Relaxed structures from a DFT study of CH3O adsorbed on Ru/Si-terminated CsCl-type RuSi(110)

They can include metastable forms and reference structures, such as a clean host or a free molecule. Learned potentials proposed many of the starting structures, and made any amorphous part.

A slab (CH3ORu32Si32), relaxed in rev-vdW-DF2 with the first 32 atoms held:
69
Lattice="10.1525 0 0 -3.3842 9.5719 0 0 0 22.5" pbc="T T F"
Ru 0.846 1.196 6
Si 3.384 1.196 6
Ru 5.922 1.196 6
Si 8.46 1.196 6
Si 0 3.59 6
Ru 2.538 3.59 6
Si 5.076 3.59 6
Ru 7.614 3.59 6
Ru -0.846 5.982 6
Si 1.692 5.982 6
Ru 4.23 5.982 6
Si 6.768 5.982 6
Si -1.692 8.375 6
Ru 0.846 8.375 6
Si 3.384 8.375 6
Ru 5.922 8.375 6
Si 0 0 8.072
Ru 2.538 0 8.072
Si 5.076 0 8.072
Ru 7.614 0 8.072
Ru -0.846 2.393 8.072
Si 1.692 2.393 8.072
Ru 4.23 2.393 8.072
Si 6.768 2.393 8.072
Si -1.692 4.786 8.072
Ru 0.846 4.786 8.072
Si 3.384 4.786 8.072
Ru 5.922 4.786 8.072
Ru -2.538 7.179 8.072
Si 0 7.179 8.072
Ru 2.538 7.179 8.072
Si 5.076 7.179 8.072
Ru 0.846 1.213 10.14
Ru 5.939 1.183 10.086
Ru 2.523 3.584 10.14
Ru 7.602 3.588 10.078
Ru -0.849 5.995 10.078
Ru 4.224 5.977 10.089
Ru 0.864 8.365 10.086
Ru 5.925 8.383 10.089
Si 3.422 1.169 10.173
Si 8.454 1.202 10.204
Si -0.014 3.599 10.162
Si 5.081 3.589 10.161
Si 1.685 5.987 10.204
Si 6.761 5.987 10.179
Si -1.69 8.372 10.161
Si 3.387 8.374 10.176
Ru 4.299 2.401 12.121
Ru 9.236 2.486 12.123
Ru 0.735 4.822 12.123
Ru 5.907 4.775 12.122
Ru -2.533 7.197 12.121
Ru 2.569 7.18 12.134
Ru -0.831 9.504 12.123
Ru 4.24 9.543 12.134
Si 10.135 0.005 12.242
Si 1.913 2.236 12.229
Si 3.372 4.801 12.243
Si 8.381 4.841 12.215
Si 5.074 0.002 12.273
Si 6.809 2.388 12.309
Si 0.018 7.142 12.308
Si 5.096 7.165 12.253
O 0.934 2.929 13.51
C 1.172 2.76 14.929
H 1.13 1.69 15.177
H 2.161 3.171 15.177
H 0.38 3.31 15.453

A slab (CH3ORu32Si32), relaxed in rev-vdW-DF2 with the first 32 atoms held:
69
Lattice="10.1525 0 0 -3.3842 9.5719 0 0 0 22.5" pbc="T T F"
Ru 0.846 1.196 6
Si 3.384 1.196 6
Ru 5.922 1.196 6
Si 8.46 1.196 6
Si 0 3.59 6
Ru 2.538 3.59 6
Si 5.076 3.59 6
Ru 7.614 3.59 6
Ru -0.846 5.982 6
Si 1.692 5.982 6
Ru 4.23 5.982 6
Si 6.768 5.982 6
Si -1.692 8.375 6
Ru 0.846 8.375 6
Si 3.384 8.375 6
Ru 5.922 8.375 6
Si 0 0 8.072
Ru 2.538 0 8.072
Si 5.076 0 8.072
Ru 7.614 0 8.072
Ru -0.846 2.393 8.072
Si 1.692 2.393 8.072
Ru 4.23 2.393 8.072
Si 6.768 2.393 8.072
Si -1.692 4.786 8.072
Ru 0.846 4.786 8.072
Si 3.384 4.786 8.072
Ru 5.922 4.786 8.072
Ru -2.538 7.179 8.072
Si 0 7.179 8.072
Ru 2.538 7.179 8.072
Si 5.076 7.179 8.072
Ru -0.864 5.955 10.043
Ru 0.866 8.402 10.043
Ru 0.844 1.196 10.087
Ru 5.928 1.206 10.093
Ru 2.539 3.592 10.088
Ru 7.608 3.582 10.093
Ru 4.229 5.982 10.088
Ru 5.924 8.378 10.087
Si 3.384 1.194 10.18
Si 8.456 1.2 10.185
Si 0 3.593 10.18
Si 5.08 3.587 10.188
Si 1.659 6.006 10.202
Si 6.771 5.984 10.18
Si -1.659 8.352 10.203
Si 3.381 8.374 10.18
Ru -0.841 2.399 12.126
Ru 4.223 2.386 12.127
Ru 0.836 4.802 12.131
Ru 5.926 4.795 12.127
Ru -2.518 7.172 12.129
Ru 2.518 7.182 12.131
Ru -0.835 9.555 12.128
Ru 4.225 9.564 12.126
Si 10.146 0.005 12.241
Si 3.393 4.78 12.243
Si 1.691 2.388 12.266
Si 6.768 2.393 12.251
Si -1.654 4.841 12.271
Si 5.08 7.181 12.266
Si 1.651 9.515 12.273
Si 0.009 7.171 12.931
O 0.113 7.1 14.593
H -1.819 7.342 15.363
H -0.8 8.816 15.37
C -0.793 7.721 15.507
H -0.455 7.484 16.524

A slab (CH3ORu32Si32), relaxed in rev-vdW-DF2 with the first 32 atoms held:
69
Lattice="10.1525 0 0 -3.3842 9.5719 0 0 0 22.5" pbc="T T F"
Ru 0.846 1.196 6
Si 3.384 1.196 6
Ru 5.922 1.196 6
Si 8.46 1.196 6
Si 0 3.59 6
Ru 2.538 3.59 6
Si 5.076 3.59 6
Ru 7.614 3.59 6
Ru -0.846 5.982 6
Si 1.692 5.982 6
Ru 4.23 5.982 6
Si 6.768 5.982 6
Si -1.692 8.375 6
Ru 0.846 8.375 6
Si 3.384 8.375 6
Ru 5.922 8.375 6
Si 0 0 8.072
Ru 2.538 0 8.072
Si 5.076 0 8.072
Ru 7.614 0 8.072
Ru -0.846 2.393 8.072
Si 1.692 2.393 8.072
Ru 4.23 2.393 8.072
Si 6.768 2.393 8.072
Si -1.692 4.786 8.072
Ru 0.846 4.786 8.072
Si 3.384 4.786 8.072
Ru 5.922 4.786 8.072
Ru -2.538 7.179 8.072
Si 0 7.179 8.072
Ru 2.538 7.179 8.072
Si 5.076 7.179 8.072
Ru 0.849 1.198 10.095
Ru 5.921 1.205 10.083
Ru 2.521 3.597 10.09
Ru 7.617 3.593 10.101
Ru -0.825 5.965 10.104
Ru 4.253 5.995 10.056
Ru 0.843 8.375 10.081
Ru 5.929 8.389 10.085
Si 3.384 1.193 10.175
Si 8.463 1.2 10.18
Si 0.001 3.596 10.212
Si 5.061 3.603 10.194
Si 1.712 5.97 10.186
Si 6.764 5.977 10.178
Si -1.698 8.37 10.18
Si 3.394 8.384 10.162
Ru 7.607 0.011 12.119
Ru 4.202 2.396 12.12
Ru 9.308 2.374 12.137
Ru 5.905 4.789 12.147
Ru 2.573 7.192 12.087
Ru 7.594 7.163 12.118
Ru -0.841 9.547 12.126
Si 1.672 2.352 12.199
Ru 0.844 4.843 12.168
Si -0.015 7.189 12.229
Si 5.07 0.002 12.277
Si 6.747 2.39 12.265
Si 8.46 4.776 12.277
Si 5.059 7.167 12.282
Si 6.75 9.54 12.274
Si 3.42 4.786 12.579
O 2.462 4.566 14.017
H 2.42 6.496 14.864
C 2.467 5.436 15.165
H 3.386 5.26 15.745
H 1.587 5.188 15.773

A slab (CH3ORu32Si32), relaxed in rev-vdW-DF2 with the first 32 atoms held:
69
Lattice="10.1525 0 0 -3.3842 9.5719 0 0 0 22.5" pbc="T T F"
Ru 0.846 1.196 6
Si 3.384 1.196 6
Ru 5.922 1.196 6
Si 8.46 1.196 6
Si 0 3.59 6
Ru 2.538 3.59 6
Si 5.076 3.59 6
Ru 7.614 3.59 6
Ru -0.846 5.982 6
Si 1.692 5.982 6
Ru 4.23 5.982 6
Si 6.768 5.982 6
Si -1.692 8.375 6
Ru 0.846 8.375 6
Si 3.384 8.375 6
Ru 5.922 8.375 6
Si 0 0 8.072
Ru 2.538 0 8.072
Si 5.076 0 8.072
Ru 7.614 0 8.072
Ru -0.846 2.393 8.072
Si 1.692 2.393 8.072
Ru 4.23 2.393 8.072
Si 6.768 2.393 8.072
Si -1.692 4.786 8.072
Ru 0.846 4.786 8.072
Si 3.384 4.786 8.072
Ru 5.922 4.786 8.072
Ru -2.538 7.179 8.072
Si 0 7.179 8.072
Ru 2.538 7.179 8.072
Si 5.076 7.179 8.072
Ru 0.831 1.191 10.14
Ru 5.91 1.195 10.078
Ru 2.532 3.584 10.089
Ru 7.612 3.601 10.078
Ru -0.829 5.972 10.086
Ru 4.233 5.99 10.089
Ru 0.862 8.363 10.086
Ru 5.922 8.392 10.14
Si 3.389 1.196 10.162
Si 8.446 1.206 10.163
Si -0.007 3.594 10.204
Si 5.069 3.594 10.179
Si 1.694 5.981 10.176
Si 6.771 5.978 10.161
Si -1.654 8.348 10.173
Si 3.377 8.38 10.204
Ru 2.607 0.008 12.122
Ru 7.543 0.093 12.123
Ru 4.215 2.382 12.122
Ru 9.196 2.43 12.123
Ru 0.877 4.787 12.134
Ru 5.927 4.804 12.121
Ru 2.547 7.149 12.134
Ru 7.629 7.111 12.122
Si 1.682 2.409 12.242
Si 6.69 2.448 12.215
Si 5.058 7.184 12.243
Si -3.163 9.415 12.231
Si -1.673 4.75 12.308
Si 3.404 4.772 12.253
Si -0.003 7.181 12.274
Si 1.732 9.567 12.308
O 9.394 0.536 13.51
C 9.635 0.368 14.929
H 0.478 0.766 15.174
H 6.197 8.871 15.18
H 8.853 0.93 15.454

A slab (CH3ORu32Si32), relaxed in rev-vdW-DF2 with the first 32 atoms held:
69
Lattice="10.1525 0 0 -3.3842 9.5719 0 0 0 22.5" pbc="T T F"
Ru 0.846 1.196 6
Si 3.384 1.196 6
Ru 5.922 1.196 6
Si 8.46 1.196 6
Si 0 3.59 6
Ru 2.538 3.59 6
Si 5.076 3.59 6
Ru 7.614 3.59 6
Ru -0.846 5.982 6
Si 1.692 5.982 6
Ru 4.23 5.982 6
Si 6.768 5.982 6
Si -1.692 8.375 6
Ru 0.846 8.375 6
Si 3.384 8.375 6
Ru 5.922 8.375 6
Si 0 0 8.072
Ru 2.538 0 8.072
Si 5.076 0 8.072
Ru 7.614 0 8.072
Ru -0.846 2.393 8.072
Si 1.692 2.393 8.072
Ru 4.23 2.393 8.072
Si 6.768 2.393 8.072
Si -1.692 4.786 8.072
Ru 0.846 4.786 8.072
Si 3.384 4.786 8.072
Ru 5.922 4.786 8.072
Ru -2.538 7.179 8.072
Si 0 7.179 8.072
Ru 2.538 7.179 8.072
Si 5.076 7.179 8.072
Ru 5.94 1.224 10.043
Ru 0.826 8.35 10.043
Ru 0.848 1.198 10.088
Ru 2.538 3.587 10.088
Ru 7.622 3.598 10.093
Ru -0.852 5.973 10.093
Ru 4.232 5.984 10.087
Ru 5.922 8.373 10.087
Si 3.417 1.173 10.202
Si 8.458 1.196 10.18
Si -0.004 3.592 10.188
Si 5.076 3.586 10.181
Si 1.692 5.985 10.18
Si 6.773 5.979 10.185
Si -1.689 8.377 10.181
Si 3.351 8.399 10.204
Ru 7.594 0.006 12.128
Ru 4.239 2.377 12.131
Ru 9.303 2.384 12.127
Ru 0.853 4.793 12.127
Ru 5.918 4.779 12.126
Ru -2.533 7.187 12.126
Ru 2.526 7.195 12.129
Ru -0.827 9.568 12.131
Si 1.683 2.4 12.242
Si 5.083 7.174 12.241
Si 6.729 2.336 12.271
Si -1.692 4.786 12.251
Si 3.385 4.791 12.266
Si 0.041 7.236 12.273
Si 6.764 9.57 12.266
Si 5.061 0.008 12.933
O 4.963 0.085 14.595
H 2.51 7.954 15.382
H 3.519 9.435 15.352
C 2.497 9.05 15.507
H 2.166 9.297 16.524
